Relaxed surfaces of RhSb2 (P21/c)

Miller indices refer to the conventional cell with roughly a = 6.6 Å, b = 6.6 Å, c = 6.7 Å, beta = 116.8°. A slab's termination, or an adsorbate's site, needn't be the most stable one. Unless it was free, the lattice is the bulk crystal's, which may come from another functional.

A (001) slab (8 Rh and 16 Sb atoms), relaxed in r2SCAN:
24
Lattice="6.6058 0 0 0 6.6605 0 0 0 24.8909" pbc="T T F"
Sb 4.203 4.913 7.413
Sb 5.626 1.45 7.52
Rh 6.51 3.822 7.883
Rh 3.343 0.515 8.251
Sb 2.315 2.919 8.254
Sb 0.881 6.177 8.564
Sb 5.673 3.438 10.267
Sb 4.22 6.56 10.523
Rh 3.285 2.354 10.687
Rh 0.001 5.732 11.183
Sb 0.909 1.506 11.331
Sb 2.397 4.657 11.687
Sb 4.209 2.004 13.204
Sb 5.697 5.155 13.56
Rh 6.605 0.929 13.708
Rh 3.321 4.307 14.204
Sb 2.386 0.1 14.368
Sb 0.933 3.223 14.624
Sb 5.725 0.484 16.327
Sb 4.291 3.741 16.637
Rh 3.263 6.145 16.64
Rh 0.096 2.839 17.008
Sb 0.98 5.211 17.371
Sb 2.403 1.748 17.478

A (11-1) slab (12 Rh and 24 Sb atoms), relaxed in r2SCAN:
36
Lattice="7.0795 0 0 -3.4657 8.7171 0 0 0 26.9925" pbc="T T F"
Sb 3.434 4.893 7.486
Sb 0.103 6.539 7.658
Sb 5.343 2.533 8.276
Sb 1.72 2.325 8.522
Rh -1.561 5.064 9.122
Rh 3.732 0.652 9.179
Rh 1.519 4.972 9.289
Rh 6.797 0.702 9.378
Sb -1.789 7.702 9.734
Sb 1.801 7.472 10.058
Sb 3.591 4.664 10.944
Sb -0.123 4.475 11.214
Sb 3.542 1.823 11.45
Sb -0.133 1.684 11.739
Sb -1.708 7.56 12.643
Sb 1.675 7.349 12.937
Rh 1.897 1.348 13.432
Rh 3.725 5.703 13.43
Rh 5.034 1.241 13.561
Rh -0.26 5.604 13.563
Sb 1.79 3.957 14.055
Sb 5.174 3.747 14.35
Sb -0.015 0.905 15.253
Sb 3.39 0.766 15.543
Sb 3.588 6.832 15.778
Sb -0.125 6.642 16.049
Sb 1.665 3.834 16.934
Sb 5.255 3.605 17.258
Rh 0.134 1.887 17.614
Rh 1.947 6.334 17.703
Rh 3.199 1.937 17.813
Rh -2.053 6.242 17.87
Sb 5.211 0.264 18.471
Sb 1.588 0.056 18.717
Sb 3.362 4.767 19.335
Sb 0.032 6.414 19.506
